Relaxed surfaces of ZnNiB2O6 (R-3)

Miller indices refer to the conventional cell with roughly a = 4.5 Å, c = 14.3 Å. A slab's termination, or an adsorbate's site, needn't be the most stable one. Unless it was free, the lattice is the bulk crystal's, which may come from another functional.

A (2-1-16) slab (14 B, 7 Ni, 42 O and 7 Zn atoms), relaxed in r2SCAN+U:
70
Lattice="7.0896 0 0 -2.9028 7.3015 0 0 0 25.2878" pbc="T T F"
O 5.7 3.22 6.899
O -1.421 4.703 6.948
O 0.667 0.944 7.155
B 1.799 0.518 7.678
O 2.465 4.06 7.693
O 3.052 1.061 7.84
Zn 3.912 2.88 7.752
Ni -0.002 2.575 8.015
B -0.866 5.109 8.143
O 1.537 6.16 8.093
B 2.426 5.165 8.434
O -1.02 6.499 8.487
O -0.307 4.192 8.948
Ni 0.707 7.264 9.29
O 0.836 1.724 9.409
O 3.34 5.444 9.486
Zn 4.069 7.256 9.547
O 5.2 0.885 9.573
O 4.374 3.072 9.767
B 1.877 2.095 10.194
B 5.182 2.09 10.268
O 2.743 1.117 10.599
O 1.918 3.408 10.602
O 0.965 6.079 10.714
Zn 0.011 4.232 10.968
Ni 3.546 4.248 10.956
O 6.102 2.359 11.243
O -1.874 5.075 11.311
O -2.663 7.282 11.507
B 1.872 6.365 11.705
B -1.844 6.279 11.968
O 2.686 5.377 12.192
O 4.803 0.308 12.294
O 3.792 3.05 12.381
Zn 2.903 1.154 12.644
Ni 6.448 1.154 12.644
O -0.889 6.56 12.907
O 1.003 2 12.994
O 0.217 4.232 13.095
B 4.747 3.331 13.32
B 1.031 3.245 13.583
O 5.566 2.327 13.781
O 4.776 4.534 13.977
O 3.891 7.25 14.044
Ni -0.643 5.361 14.332
Zn 2.891 5.377 14.32
O 1.937 3.53 14.574
O 3.062 1.191 14.689
O 0.985 6.202 14.686
B 0.624 0.218 15.02
B 3.928 0.213 15.094
O -1.471 6.538 15.521
O 0.605 1.423 15.715
Zn 5.923 2.353 15.741
O -0.437 4.165 15.802
O 4.97 0.584 15.878
Ni 2.195 2.345 15.997
O 3.21 5.418 16.339
O 3.923 3.11 16.801
B 0.477 4.445 16.854
B 3.768 4.5 17.145
O 1.366 3.449 17.195
Ni 2.905 7.035 17.273
O 2.753 1.247 17.448
Zn -1.009 6.73 17.535
B 4.006 1.79 17.61
O 0.438 5.549 17.595
O 5.138 1.364 18.133
O 4.324 4.906 18.34
O 4.292 6.39 18.389

A (10-17) slab (24 B, 12 Ni, 72 O and 12 Zn atoms), relaxed in r2SCAN+U:
120
Lattice="4.5365 0 0 0 20.6743 0 0 0 24.8849" pbc="T T F"
O 3.695 0.452 6.984
O 1.33 1.302 7.249
O 3.558 11.337 7.34
B 4.511 1.392 7.469
Zn 2.228 2.891 7.636
O 0.711 17.8 7.707
O 1.977 5.965 7.776
O 2.833 7.147 7.822
O 4.044 2.605 8.02
O 1.95 13.079 7.975
Ni 2.307 20.5 7.972
Ni 4.441 9.967 8.053
B 2.933 12.179 8.147
O 0.78 8.336 8.21
B 0.096 18.864 8.204
O 3.231 18.923 8.22
B 2.129 8.291 8.276
O 3.803 14.583 8.688
O 2.857 9.298 8.785
Zn 2.227 17.286 8.832
O 0.767 19.916 8.825
O 1.462 4.045 8.867
Zn 0.007 6.691 9.026
B 2.242 5.221 9.136
O 1.404 15.475 9.197
O 3.645 4.968 9.257
B 0.022 15.524 9.288
O 0.815 10.99 9.432
O 2.918 0.658 9.593
O 3.357 12.252 9.576
Ni 2.341 13.932 9.564
Ni 4.528 3.391 9.776
B 0.234 12.149 9.822
O 3.937 16.603 9.88
B 2.283 1.739 10.144
O 0.91 1.794 10.136
O 1.655 6.154 10.052
O 0.858 13.142 10.486
Zn 2.221 10.154 10.606
Zn 0.026 20.624 10.629
O 3.018 2.762 10.678
O 1.523 17.91 10.668
O 3.758 7.454 10.762
O 3.642 18.854 11.134
O 1.339 8.415 11.176
B 4.506 8.492 11.241
B 2.273 18.9 11.236
O 2.92 14.537 11.263
O 0.588 4.109 11.405
Ni 0.005 17.258 11.524
O 3.922 9.677 11.616
Ni 2.248 6.821 11.653
O 1.657 20.019 11.734
B 2.3 15.624 11.822
O 0.924 15.656 11.901
B 4.511 5.201 11.968
O 3.145 5.244 12.117
O 1.529 11.123 12.328
Zn 0.033 13.863 12.317
O 3.037 16.605 12.432
O 3.768 0.7 12.453
Zn 2.235 3.442 12.568
O 0.739 6.182 12.557
O 3.66 12.062 12.768
B 2.293 12.104 12.917
O 1.345 1.649 12.984
B 4.504 1.681 13.063
Ni 0.02 10.484 13.232
O 0.612 17.96 13.15
O 2.883 7.628 13.269
Ni 2.263 0.047 13.361
O 1.68 13.196 13.48
O 3.885 2.768 13.622
B 2.298 8.813 13.644
B 4.532 19.079 13.649
O 0.929 8.89 13.709
O 3.163 19.125 13.751
O 3.046 9.851 14.123
O 3.787 14.543 14.207
O 0.745 20.069 14.217
Zn 0.047 7.151 14.279
Zn 2.242 17.355 14.256
O 1.41 4.163 14.399
O 1.358 15.511 14.749
B 4.522 15.566 14.741
O 0.613 11.151 14.833
O 2.868 0.702 15.004
B 2.035 5.156 15.063
Ni 2.277 13.914 15.109
Ni 4.464 3.374 15.321
O 3.447 5.053 15.309
O 3.887 16.647 15.291
O 1.454 6.315 15.453
B 2.247 1.781 15.597
O 3.16 12.337 15.628
O 0.865 1.83 15.688
B 0.026 12.084 15.749
Zn 2.261 10.614 15.858
O 0.806 13.26 16.018
Zn 0.041 0.019 16.053
O 3.948 8.007 16.1
O 1.501 18.064 16.06
O 3.001 2.722 16.197
B 0.139 9.014 16.608
B 3.872 5.126 16.738
O 1.488 8.969 16.675
B 2.172 19.116 16.681
O 3.573 19.056 16.665
Ni 2.364 7.338 16.832
O 0.319 4.226 16.91
O 2.761 14.7 16.865
Ni 4.497 17.479 16.913
O 3.972 10.158 17.063
O 0.292 11.34 17.109
Zn 0.04 14.414 17.249
O 1.558 20.179 17.177
B 2.294 15.913 17.416
O 3.247 5.968 17.545
O 0.938 16.003 17.636
O 3.11 16.853 17.901

A (10-14) slab (8 B, 4 Ni, 24 O and 4 Zn atoms), relaxed in r2SCAN+U:
40
Lattice="4.5365 0 0 0 7.0896 0 0 0 23.7116" pbc="T T F"
O 0.678 6.345 7.036
O 3.741 2.754 7.202
B 0.088 0.206 7.746
O 3.217 0.297 7.767
O 1.367 3.572 7.784
B 4.527 3.593 7.93
Zn 2.19 5.503 7.937
Ni 2.322 1.931 7.964
O 0.778 1.07 8.601
O 3.901 4.538 8.744
O 2.9 2.21 9.673
O 1.504 5.677 9.864
B 2.25 3.168 10.436
Zn 0.034 1.259 10.503
O 0.887 3.181 10.493
Ni 4.521 4.825 10.516
O 3.629 6.477 10.534
B 2.261 6.499 10.66
O 3.018 3.957 11.246
O 1.659 0.367 11.435
O 0.609 5.104 12.276
O 3.787 1.514 12.466
B 0.007 6.061 13.052
Ni 2.284 0.646 13.196
O 1.381 2.29 13.218
Zn 2.234 4.211 13.208
O 3.175 6.083 13.177
B 0.018 2.303 13.276
O 0.764 6.883 13.848
O 3.905 3.261 14.038
O 2.904 0.933 14.968
O 1.49 4.4 15.111
Ni 4.483 3.54 15.747
B 2.278 1.877 15.782
Zn 0.078 7.057 15.774
O 0.902 1.899 15.928
O 3.587 5.174 15.945
B 2.181 5.265 15.965
O 3.064 2.717 16.509
O 1.59 6.216 16.676

A (11-26) slab (14 B, 7 Ni, 42 O and 7 Zn atoms), relaxed in r2SCAN+U:
70
Lattice="7.0896 0 0 -2.9028 7.3015 0 0 0 25.6996" pbc="T T F"
O 4.001 0.764 7.192
O 3.635 5.751 7.23
O 3.574 4.346 7.312
B 3.013 1.304 7.873
O -0.535 5.352 7.923
Ni -2.058 6.563 7.952
O 1.767 0.827 8.122
O 0.441 3.242 8.109
Zn 1.286 6.269 8.055
B -0.553 4.046 8.461
B 2.967 3.955 8.503
O 3.173 2.576 8.731
O 2.282 4.853 9.248
O 5.564 3.689 9.406
O 4.056 0.272 9.626
Ni 4.865 1.947 9.56
Zn 1.049 2.053 9.558
O -2.489 6.261 9.745
O 6.451 1.036 9.759
B 3.628 7.06 10.268
B 0.257 7.167 10.569
O 0.254 5.818 10.856
O 2.225 0.757 11.019
O 1.013 3.336 11.095
Zn -1.622 4.942 11.097
Ni 1.94 4.972 11.169
O 2.844 6.625 11.302
O 3.565 4.102 11.457
O 4.619 2.042 11.563
B 3.611 2.832 12.004
B 0.252 2.928 12.174
O 0.274 1.61 12.552
O -0.681 3.799 12.685
O -1.794 6.373 12.697
Ni 1.926 0.766 12.85
Zn 5.471 0.766 12.85
O 2.744 2.46 13.002
O 1.63 5.034 13.014
O 0.675 7.223 13.147
B 0.697 5.905 13.526
B 4.428 6.001 13.695
O 3.42 6.791 14.137
O 4.474 4.731 14.243
O 5.195 2.208 14.398
Ni -0.99 3.861 14.53
Zn 2.572 3.891 14.602
O -0.064 5.497 14.605
O 1.627 0.774 14.681
O 0.696 3.015 14.844
B 0.692 1.666 15.131
B 4.411 1.773 15.431
O 4.491 0.495 15.94
O 3.438 2.572 15.954
O -0.204 1.259 16.073
Zn -0.1 6.78 16.141
Ni 3.174 6.886 16.139
O 2.475 5.144 16.294
O -1.333 3.98 16.451
O -2.224 6.257 16.968
B 1.502 4.787 17.238
B 5.072 4.878 17.197
O 2.086 0.705 17.578
Zn -0.337 2.564 17.645
O 0.508 5.591 17.591
Ni 3.007 2.27 17.748
B 0.839 0.227 17.827
O 1.484 3.481 17.776
O 4.465 4.487 18.387
O -0.149 0.767 18.507
O 4.404 3.082 18.47
